Relaxed structures: amorphous Al0.5Y0.5O0.91N0.39 on 4H-SiC

The learned potential PET-MAD made the insulator by melting and quenching. DFT then relaxed each cell, the stacks only partly.

A periodic stack with two interfaces, and hydrogen caps where the channel is cut (Al24C120H24N22O51Si120Y24), relaxed in r2SCAN:
385
Lattice="9.2284 5.328 0 -9.2284 5.328 0 0 0 46.4139" pbc="T T T"
Si -6.155 5.302 0.014
Si 0.009 5.372 0.036
Si -3.088 5.347 0.083
Si 3.102 5.328 0.055
Si 1.524 7.982 0.053
C -3.069 1.79 0.565
C -0.012 1.784 0.587
C 3.053 1.767 0.566
C -4.612 4.435 0.641
C 1.54 4.449 0.638
C 4.643 4.438 0.587
C -1.535 4.455 0.614
C -3.078 7.117 0.627
C 3.074 7.105 0.638
C -1.531 9.769 0.638
C 1.547 9.759 0.621
C 0 7.121 0.664
Si -3.073 1.777 2.489
Si -0.004 1.777 2.494
Si 3.07 1.774 2.487
Si -7.689 4.439 2.519
Si -4.615 4.438 2.526
Si -1.536 4.44 2.522
Si 1.538 4.44 2.52
Si 4.625 4.434 2.493
Si 7.688 4.439 2.509
Si -3.078 7.111 2.511
Si 0.002 7.107 2.535
Si 3.076 7.103 2.525
C -1.538 0.888 3.142
C 1.538 0.888 3.142
C -6.152 3.552 3.142
C -3.076 3.552 3.142
C 0 3.552 3.142
C 3.076 3.552 3.142
C 6.152 3.552 3.142
C -4.614 6.216 3.142
C -1.538 6.216 3.142
C 1.538 6.216 3.142
C 4.614 6.216 3.142
C 0 8.88 3.142
Si -1.538 0.888 5.036
Si 1.538 0.888 5.036
Si -6.152 3.552 5.036
Si -3.076 3.552 5.036
Si 0 3.552 5.036
Si 3.076 3.552 5.036
Si 6.152 3.552 5.036
Si -4.614 6.216 5.036
Si -1.538 6.216 5.036
Si 1.538 6.216 5.036
Si 4.614 6.216 5.036
Si 0 8.88 5.036
C -3.076 1.776 5.666
C 0 1.776 5.666
C 3.076 1.776 5.666
C -7.69 4.44 5.666
C -4.614 4.44 5.666
C -1.538 4.44 5.666
C 1.538 4.44 5.666
C 4.614 4.44 5.666
C 7.69 4.44 5.666
C -3.076 7.104 5.666
C 0 7.104 5.666
C 3.076 7.104 5.666
Si -3.076 1.776 7.554
Si 0 1.776 7.554
Si 3.076 1.776 7.554
Si -7.69 4.44 7.554
Si -4.614 4.44 7.554
Si -1.538 4.44 7.554
Si 1.538 4.44 7.554
Si 4.614 4.44 7.554
Si 7.69 4.44 7.554
Si -3.076 7.104 7.554
Si 0 7.104 7.554
Si 3.076 7.104 7.554
C 0 0 8.178
C -4.614 2.664 8.178
C -1.538 2.664 8.178
C 1.538 2.664 8.178
C 4.614 2.664 8.178
C -6.152 5.328 8.178
C -3.076 5.328 8.178
C 0 5.328 8.178
C 3.076 5.328 8.178
C 6.152 5.328 8.178
C -1.538 7.992 8.178
C 1.538 7.992 8.178
Si 0 0 10.071
Si -4.614 2.664 10.071
Si -1.538 2.664 10.071
Si 1.538 2.664 10.071
Si 4.614 2.664 10.071
Si -6.152 5.328 10.071
Si -3.076 5.328 10.071
Si 0 5.328 10.071
Si 3.076 5.328 10.071
Si 6.152 5.328 10.071
Si -1.538 7.992 10.071
Si 1.538 7.992 10.071
C -3.076 1.776 10.702
C 0 1.776 10.702
C 3.076 1.776 10.702
C -7.69 4.44 10.702
C -4.614 4.44 10.702
C -1.538 4.44 10.702
C 1.538 4.44 10.702
C 4.614 4.44 10.702
C 7.69 4.44 10.702
C -3.076 7.104 10.702
C 0 7.104 10.702
C 3.076 7.104 10.702
H -3.076 1.776 11.772
H 0 1.776 11.772
H 3.076 1.776 11.772
H -7.69 4.44 11.772
H -4.614 4.44 11.772
H -1.538 4.44 11.772
H 1.538 4.44 11.772
H 4.614 4.44 11.772
H 7.69 4.44 11.772
H -3.076 7.104 11.772
H 0 7.104 11.772
H 3.076 7.104 11.772
H -3.076 1.776 15.632
H 0 1.776 15.632
H 3.076 1.776 15.632
H -7.69 4.44 15.632
H -4.614 4.44 15.632
H -1.538 4.44 15.632
H 1.538 4.44 15.632
H 4.614 4.44 15.632
H 7.69 4.44 15.632
H -3.076 7.104 15.632
H 0 7.104 15.632
H 3.076 7.104 15.632
C -3.076 1.776 16.702
C 0 1.776 16.702
C 3.076 1.776 16.702
C -7.69 4.44 16.702
C -4.614 4.44 16.702
C -1.538 4.44 16.702
C 1.538 4.44 16.702
C 4.614 4.44 16.702
C 7.69 4.44 16.702
C -3.076 7.104 16.702
C 0 7.104 16.702
C 3.076 7.104 16.702
Si 0 0 17.333
Si -4.614 2.664 17.333
Si -1.538 2.664 17.333
Si 1.538 2.664 17.333
Si 4.614 2.664 17.333
Si -6.152 5.328 17.333
Si -3.076 5.328 17.333
Si 0 5.328 17.333
Si 3.076 5.328 17.333
Si 6.152 5.328 17.333
Si -1.538 7.992 17.333
Si 1.538 7.992 17.333
C 0 0 19.227
C -4.614 2.664 19.227
C -1.538 2.664 19.227
C 1.538 2.664 19.227
C 4.614 2.664 19.227
C -6.152 5.328 19.227
C -3.076 5.328 19.227
C 0 5.328 19.227
C 3.076 5.328 19.227
C 6.152 5.328 19.227
C -1.538 7.992 19.227
C 1.538 7.992 19.227
Si -3.076 1.776 19.85
Si 0 1.776 19.85
Si 3.076 1.776 19.85
Si -7.69 4.44 19.85
Si -4.614 4.44 19.85
Si -1.538 4.44 19.85
Si 1.538 4.44 19.85
Si 4.614 4.44 19.85
Si 7.69 4.44 19.85
Si -3.076 7.104 19.85
Si 0 7.104 19.85
Si 3.076 7.104 19.85
C -3.076 1.776 21.738
C 0 1.776 21.738
C 3.076 1.776 21.738
C -7.69 4.44 21.738
C -4.614 4.44 21.738
C -1.538 4.44 21.738
C 1.538 4.44 21.738
C 4.614 4.44 21.738
C 7.69 4.44 21.738
C -3.076 7.104 21.738
C 0 7.104 21.738
C 3.076 7.104 21.738
Si -1.538 0.888 22.369
Si 1.538 0.888 22.369
Si -6.152 3.552 22.369
Si -3.076 3.552 22.369
Si 0 3.552 22.369
Si 3.076 3.552 22.369
Si 6.152 3.552 22.369
Si -4.614 6.216 22.369
Si -1.538 6.216 22.369
Si 1.538 6.216 22.369
Si 4.614 6.216 22.369
Si 0 8.88 22.369
C -1.538 0.888 24.262
C 1.538 0.888 24.262
C -6.152 3.552 24.262
C -3.076 3.552 24.262
C 0 3.552 24.262
C 3.076 3.552 24.262
C 6.152 3.552 24.262
C -4.614 6.216 24.262
C -1.538 6.216 24.262
C 1.538 6.216 24.262
C 4.614 6.216 24.262
C 0 8.88 24.262
Si -0.002 1.773 24.897
Si -7.69 4.443 24.867
Si -4.604 4.436 24.916
Si -1.541 4.437 24.922
Si 1.546 4.428 24.91
Si 4.61 4.449 24.889
Si 7.69 4.44 24.883
Si -6.158 7.099 24.878
Si -3.08 7.099 24.918
Si -0.006 7.098 24.868
Si 3.085 7.106 24.889
Si 6.147 7.102 24.918
C -7.691 4.443 26.723
C -6.172 7.085 26.741
C -0.013 7.083 26.731
C -0.015 1.755 26.798
C -4.584 4.429 26.811
C -1.526 4.426 26.833
C 1.562 4.405 26.838
C 4.597 4.463 26.774
C 3.079 7.118 26.785
C 6.138 7.081 26.829
C -1.54 9.76 26.758
C -3.093 7.108 26.85
Si 1.502 8.004 27.279
Si -1.552 2.628 27.444
Si 1.53 2.594 27.421
Si 4.545 2.69 27.352
Si -6.137 5.309 27.406
Si 0.029 5.326 27.424
Si 6.156 5.283 27.441
Si 3.075 5.361 27.421
Si -1.515 7.999 27.374
Si -0.005 10.618 27.368
Si -4.607 2.672 27.495
Si -3.055 5.311 27.534
O 1.463 7.967 28.915
O 4.367 2.841 28.975
O 0.131 5.33 29.043
O -1.43 8.056 29.01
O 0.11 10.552 29.022
O 1.531 2.369 29.114
O -1.596 2.566 29.095
O 6.168 5.168 29.065
N -6.146 5.315 29.096
O 3.037 5.561 29.127
N -3.065 5.283 29.293
N 4.518 8.034 29.279
Al 2.867 7.316 29.748
Al -7.671 5.94 29.809
Al -4.699 4.56 29.899
Y -3.174 7.409 30.147
Y -1.095 4.266 30.334
Y 2.877 3.666 30.391
Y 6.069 6.695 30.5
Y 0.069 8.696 30.555
N 2.209 7.812 31.411
N -8.01 5.343 31.537
O 0.882 3.658 31.653
O -1.569 7.56 31.71
N 4.505 2.83 31.802
N -4.857 4.905 31.759
O -1.942 2.696 31.858
Al -6.577 4.176 32.206
N 4.541 5.978 32.242
Al 2.846 6.544 32.517
Y -0.093 1.538 32.646
Al 5.321 4.248 32.636
Al -4.881 6.569 32.798
N 7.068 5.054 32.851
O -1.142 5.203 32.888
Y -3.175 4.06 33.13
Al 0.504 4.633 33.103
Al -1.815 6.824 33.296
N 1.871 5.664 33.766
O -6.378 6.769 33.83
N -3.448 6.201 34.005
N -6.424 3.844 34.102
Al -1.155 9.71 34.186
O 0.347 3.306 34.318
O 0.241 0.176 34.426
O 4.802 4.05 34.411
Y 5.598 6.191 34.443
O -0.841 7.86 34.442
Y 2.651 3.553 34.669
Al -7.234 5.404 34.655
O -2.958 2.889 35.022
Y 2.178 7.369 35.439
N 7.38 4.511 35.926
Y -4.552 5.25 35.953
O 4.094 6.408 36.102
Y -0.833 4.109 36.184
Al -0.929 8.226 36.23
O -7.043 5.901 36.353
Y 5.385 3.521 36.592
O 3.128 3.489 36.723
O 0.868 5.657 36.862
N 0.697 8.538 36.956
Y -0.129 0.211 37.108
O -5.593 3.561 37.16
N -2.803 4.591 37.2
Y -3.705 2.513 37.325
O -4.328 6.837 37.536
O -1.551 7.164 37.489
N -0.425 2.575 37.732
Al 0.293 6.831 38.139
Al 2.129 8.95 38.058
Y 2.743 1.78 38.172
O 5.111 4.787 38.205
Y 2.988 5.282 38.236
Al -2.801 6.075 38.312
O 1.955 7.406 38.941
O -7.289 5.057 39.037
O 7.978 5.407 39.013
Al 0.071 3.934 39.14
Al -1.244 1.788 39.245
O 1.831 3.579 39.194
O -3.037 2.12 39.355
N -0.053 5.705 39.59
N -2.872 6.17 40.148
Y 5.813 5.166 40.205
O 3.706 5.712 40.306
O -5.881 7.011 40.369
N -0.605 2.888 40.561
Al -1.207 6.095 41.064
Y 1.858 6.647 41.146
Al -4.205 7.014 41.067
Y -2.772 3.22 41.24
Y -6.75 5.099 41.215
Y 1.613 2.879 41.307
O 5.309 3.375 41.587
O 6.496 6.461 42.008
O 1.004 0.944 42.133
N -0.109 7.162 42.11
O -4.749 5.823 42.341
O 2.87 8.512 42.278
O -1.732 4.768 42.371
O 2.025 4.654 42.468
Y -0.922 1.03 43.301
Y 4.805 4.401 43.465
Al -0.082 7.267 43.882
Al -4.596 6.154 44.024
Al 3.01 8.695 44
Al -1.569 4.62 44.074
Al 1.555 4.559 44.136
N -4.626 7.857 44.622
O -1.521 2.896 44.679
O 1.412 2.903 44.727
O -5.991 5.107 44.724
O 6.294 5.353 44.722
N -0.002 5.453 44.681
O -3.101 5.312 44.791
O 3.045 5.262 44.814
O -1.393 7.951 44.8
O 1.509 7.978 44.755
O 4.411 8.006 44.764
O 0.039 10.62 44.802
Si -4.618 7.98 46.318
Si -1.536 2.687 46.372
Si 1.514 2.678 46.356
Si 6.201 5.33 46.354
Si -1.535 8.008 46.407
Si 4.604 7.983 46.386
Si 0 10.64 46.399

A periodic stack with two interfaces, and hydrogen caps where the channel is cut (Al24C120H24N22O51Si120Y24), relaxed in r2SCAN:
385
Lattice="9.2284 5.328 0 -9.2284 5.328 0 0 0 46.3678" pbc="T T T"
Si -6.196 5.293 0.122
Si -4.614 7.948 0.085
Si 4.601 7.967 0.35
C -1.557 9.748 0.52
C 0.01 1.741 0.61
C -1.546 4.416 0.613
C 1.528 4.428 0.603
C 4.605 4.424 0.569
C -3.086 7.069 0.638
C -0.019 7.093 0.609
C 3.054 7.082 0.62
C 6.152 7.074 0.588
C -4.629 4.418 0.672
C -6.161 7.08 0.662
C 1.522 9.73 0.655
Si 0.008 1.774 2.484
Si 3.065 1.776 2.531
Si -1.532 4.439 2.493
Si 1.533 4.435 2.488
Si 4.615 4.436 2.49
Si -3.069 7.098 2.511
Si -0.007 7.104 2.488
Si 3.064 7.095 2.54
Si 6.162 7.094 2.526
Si -1.543 9.761 2.458
Si 1.526 9.761 2.521
Si -4.612 4.441 2.569
C -1.538 0.888 3.142
C 1.538 0.888 3.142
C -6.152 3.552 3.142
C -3.076 3.552 3.142
C 0 3.552 3.142
C 3.076 3.552 3.142
C 6.152 3.552 3.142
C -4.614 6.216 3.142
C -1.538 6.216 3.142
C 1.538 6.216 3.142
C 4.614 6.216 3.142
C 0 8.88 3.142
Si -1.538 0.888 5.036
Si 1.538 0.888 5.036
Si -6.152 3.552 5.036
Si -3.076 3.552 5.036
Si 0 3.552 5.036
Si 3.076 3.552 5.036
Si 6.152 3.552 5.036
Si -4.614 6.216 5.036
Si -1.538 6.216 5.036
Si 1.538 6.216 5.036
Si 4.614 6.216 5.036
Si 0 8.88 5.036
C -3.076 1.776 5.666
C 0 1.776 5.666
C 3.076 1.776 5.666
C -7.69 4.44 5.666
C -4.614 4.44 5.666
C -1.538 4.44 5.666
C 1.538 4.44 5.666
C 4.614 4.44 5.666
C 7.69 4.44 5.666
C -3.076 7.104 5.666
C 0 7.104 5.666
C 3.076 7.104 5.666
Si -3.076 1.776 7.554
Si 0 1.776 7.554
Si 3.076 1.776 7.554
Si -7.69 4.44 7.554
Si -4.614 4.44 7.554
Si -1.538 4.44 7.554
Si 1.538 4.44 7.554
Si 4.614 4.44 7.554
Si 7.69 4.44 7.554
Si -3.076 7.104 7.554
Si 0 7.104 7.554
Si 3.076 7.104 7.554
C 0 0 8.178
C -4.614 2.664 8.178
C -1.538 2.664 8.178
C 1.538 2.664 8.178
C 4.614 2.664 8.178
C -6.152 5.328 8.178
C -3.076 5.328 8.178
C 0 5.328 8.178
C 3.076 5.328 8.178
C 6.152 5.328 8.178
C -1.538 7.992 8.178
C 1.538 7.992 8.178
Si 0 0 10.071
Si -4.614 2.664 10.071
Si -1.538 2.664 10.071
Si 1.538 2.664 10.071
Si 4.614 2.664 10.071
Si -6.152 5.328 10.071
Si -3.076 5.328 10.071
Si 0 5.328 10.071
Si 3.076 5.328 10.071
Si 6.152 5.328 10.071
Si -1.538 7.992 10.071
Si 1.538 7.992 10.071
C -3.076 1.776 10.702
C 0 1.776 10.702
C 3.076 1.776 10.702
C -7.69 4.44 10.702
C -4.614 4.44 10.702
C -1.538 4.44 10.702
C 1.538 4.44 10.702
C 4.614 4.44 10.702
C 7.69 4.44 10.702
C -3.076 7.104 10.702
C 0 7.104 10.702
C 3.076 7.104 10.702
H -3.076 1.776 11.772
H 0 1.776 11.772
H 3.076 1.776 11.772
H -7.69 4.44 11.772
H -4.614 4.44 11.772
H -1.538 4.44 11.772
H 1.538 4.44 11.772
H 4.614 4.44 11.772
H 7.69 4.44 11.772
H -3.076 7.104 11.772
H 0 7.104 11.772
H 3.076 7.104 11.772
H -3.076 1.776 15.632
H 0 1.776 15.632
H 3.076 1.776 15.632
H -7.69 4.44 15.632
H -4.614 4.44 15.632
H -1.538 4.44 15.632
H 1.538 4.44 15.632
H 4.614 4.44 15.632
H 7.69 4.44 15.632
H -3.076 7.104 15.632
H 0 7.104 15.632
H 3.076 7.104 15.632
C -3.076 1.776 16.702
C 0 1.776 16.702
C 3.076 1.776 16.702
C -7.69 4.44 16.702
C -4.614 4.44 16.702
C -1.538 4.44 16.702
C 1.538 4.44 16.702
C 4.614 4.44 16.702
C 7.69 4.44 16.702
C -3.076 7.104 16.702
C 0 7.104 16.702
C 3.076 7.104 16.702
Si 0 0 17.333
Si -4.614 2.664 17.333
Si -1.538 2.664 17.333
Si 1.538 2.664 17.333
Si 4.614 2.664 17.333
Si -6.152 5.328 17.333
Si -3.076 5.328 17.333
Si 0 5.328 17.333
Si 3.076 5.328 17.333
Si 6.152 5.328 17.333
Si -1.538 7.992 17.333
Si 1.538 7.992 17.333
C 0 0 19.227
C -4.614 2.664 19.227
C -1.538 2.664 19.227
C 1.538 2.664 19.227
C 4.614 2.664 19.227
C -6.152 5.328 19.227
C -3.076 5.328 19.227
C 0 5.328 19.227
C 3.076 5.328 19.227
C 6.152 5.328 19.227
C -1.538 7.992 19.227
C 1.538 7.992 19.227
Si -3.076 1.776 19.85
Si 0 1.776 19.85
Si 3.076 1.776 19.85
Si -7.69 4.44 19.85
Si -4.614 4.44 19.85
Si -1.538 4.44 19.85
Si 1.538 4.44 19.85
Si 4.614 4.44 19.85
Si 7.69 4.44 19.85
Si -3.076 7.104 19.85
Si 0 7.104 19.85
Si 3.076 7.104 19.85
C -3.076 1.776 21.738
C 0 1.776 21.738
C 3.076 1.776 21.738
C -7.69 4.44 21.738
C -4.614 4.44 21.738
C -1.538 4.44 21.738
C 1.538 4.44 21.738
C 4.614 4.44 21.738
C 7.69 4.44 21.738
C -3.076 7.104 21.738
C 0 7.104 21.738
C 3.076 7.104 21.738
Si -1.538 0.888 22.369
Si 1.538 0.888 22.369
Si -6.152 3.552 22.369
Si -3.076 3.552 22.369
Si 0 3.552 22.369
Si 3.076 3.552 22.369
Si 6.152 3.552 22.369
Si -4.614 6.216 22.369
Si -1.538 6.216 22.369
Si 1.538 6.216 22.369
Si 4.614 6.216 22.369
Si 0 8.88 22.369
C -1.538 0.888 24.262
C 1.538 0.888 24.262
C -6.152 3.552 24.262
C -3.076 3.552 24.262
C 0 3.552 24.262
C 3.076 3.552 24.262
C 6.152 3.552 24.262
C -4.614 6.216 24.262
C -1.538 6.216 24.262
C 1.538 6.216 24.262
C 4.614 6.216 24.262
C 0 8.88 24.262
Si -3.083 1.789 24.896
Si 0.009 1.783 24.898
Si -7.679 4.444 24.909
Si -4.622 4.438 24.925
Si -1.535 4.44 24.899
Si 1.531 4.436 24.899
Si 4.619 4.443 24.871
Si 7.692 4.442 24.863
Si -6.145 7.107 24.913
Si -3.073 7.101 24.882
Si 0.006 7.103 24.883
Si 3.07 7.109 24.892
C 7.699 4.453 26.741
C -3.088 1.817 26.79
C 0.026 1.801 26.79
C 3.118 1.81 26.812
C -4.632 4.44 26.839
C -7.662 4.463 26.834
C -1.528 4.458 26.783
C 1.528 4.451 26.786
C 4.643 4.469 26.752
C -3.053 7.105 26.767
C 0.015 7.123 26.771
C 3.059 7.115 26.788
Si 3.078 5.326 27.346
Si 6.174 5.366 27.328
Si -1.526 7.999 27.331
Si 0.001 0.02 27.352
Si -1.526 2.702 27.404
Si 4.682 2.708 27.374
Si -3.076 5.312 27.418
Si -0.008 5.354 27.447
Si 1.534 8.004 27.401
Si 1.578 2.698 27.48
Si -6.115 5.386 27.545
Si 4.578 7.992 27.485
O -1.502 2.58 29.027
O 4.838 2.82 29.038
O -3.105 5.316 29.018
O 3.11 5.273 28.96
O 6.312 5.431 28.992
O -1.422 8.046 28.996
N 9.146 5.319 29.133
O -0.005 5.438 29.069
O 4.352 7.869 29.113
N 1.703 2.653 29.228
O 1.441 8.082 29.163
N -6.222 5.618 29.28
Al -1.567 1.001 29.731
Al 1.318 0.955 29.815
Al -0.118 8.908 29.809
Al 3.539 2.149 30.014
Al 2.979 7.813 30.226
Y 1.51 4.662 30.373
Y 4.75 5.1 30.524
Y -2.484 6.612 30.466
Al -5.877 5.201 31.089
O 3.374 3.441 31.276
O 3.099 6.342 31.253
O -1.64 1.131 31.418
N -4.65 6.502 31.528
O -0.666 8.924 31.462
O -7.551 6.127 31.554
N 2.912 8.909 31.672
O -1.592 5.25 31.843
Y -1.528 2.984 32.403
O 0.701 4.163 32.395
Al 4.724 2.857 32.557
N 5.521 4.708 32.606
Al -1.995 9.277 32.703
Al -0.25 5.544 33.044
Y 1.102 9.256 33.023
O -3.523 3.261 33.063
Y 3.982 7.354 33.178
Y 1.773 2.336 33.274
N -2.774 7.671 33.292
O 0.519 7.088 33.37
Y -3.391 5.473 33.519
O 3.656 3.017 34.029
O -0.276 2.475 34.227
O -0.985 9.665 34.164
N -1.298 5.193 34.531
O -7.669 5.755 34.472
O 2.779 8.666 34.557
Y 5.279 4.203 34.966
Y -1.084 7.412 35.071
O -4.82 5.746 35.261
O 4.376 6.369 35.273
Al -6.389 4.947 35.356
Al -0.83 3.732 35.506
Y -0.575 0.768 35.685
N -1.985 2.594 36.346
O -2.899 7.833 36.331
Al 5.705 6.984 36.42
O 6.463 5.326 36.59
Al -4.253 6.716 36.615
Y 2.591 7.593 36.591
O 0.484 3.815 36.733
O 0.334 7.589 36.717
O -6.833 4.427 36.941
O 3.864 2.679 37.357
O 4.595 7.801 37.531
O 0.118 0.997 37.685
Y 2.007 3.968 38.128
N -4.104 5.631 38.15
Y -2.259 9.314 38.332
Y -1.045 2.824 38.437
Al 0.154 7.119 38.432
O 1.883 6.35 38.55
Al -4.407 3.84 38.689
Y -7.694 5.119 38.857
N -0.922 5.747 38.949
Al -4.969 7.147 38.929
Al -2.619 6.142 39.16
N -0.203 8.803 39.316
O -5.984 3.815 39.524
O 2.685 1.672 39.576
O 0.748 3.462 39.743
O 7.323 5.794 39.704
N -3.405 7.791 39.651
N -3.016 3.324 39.845
Al 6.102 6.875 40.437
Y 2.773 7.303 40.492
O 4.514 6.079 40.567
Al -0.756 9.941 40.748
Y -0.211 5.163 41.06
Y 1.736 2.166 41.476
N -8.571 5.487 41.573
Y -3.373 7.891 41.867
O 7.23 4.246 41.965
N -2.064 5.948 42.099
O 1.494 6.254 42.076
O -2.901 1.812 42.189
Y -3.55 4.047 42.165
O 0.046 3.331 42.283
O 3.744 3.634 42.38
O -5.055 5.994 42.417
O 3.691 8.189 42.438
Y 4.539 5.991 42.878
Y -7.303 4.275 43.285
Y 7.94 6.053 43.327
Al -1.688 6.106 43.905
Al 1.481 6.273 43.879
Al 0.009 3.491 44.017
Al 3.138 3.562 44.021
Al -4.746 6.127 44.11
N -0.051 5.322 44.548
N -1.432 2.589 44.62
N 1.621 2.722 44.567
N -3.22 5.299 44.637
N 3.026 5.34 44.566
O 6.066 5.42 44.59
N 1.558 7.916 44.615
O -1.671 7.723 44.664
O 0.197 10.528 44.694
O -6.103 5.294 44.845
O -4.755 7.842 44.753
Si 6.129 5.308 46.233
Si -1.518 2.639 46.281
Si 1.541 2.628 46.297
Si -3.085 5.273 46.346
Si -0.019 5.322 46.334
Si 3.056 5.32 46.304
Si -1.562 7.943 46.28
Si 1.503 7.985 46.286
Si 0.029 10.623 46.315
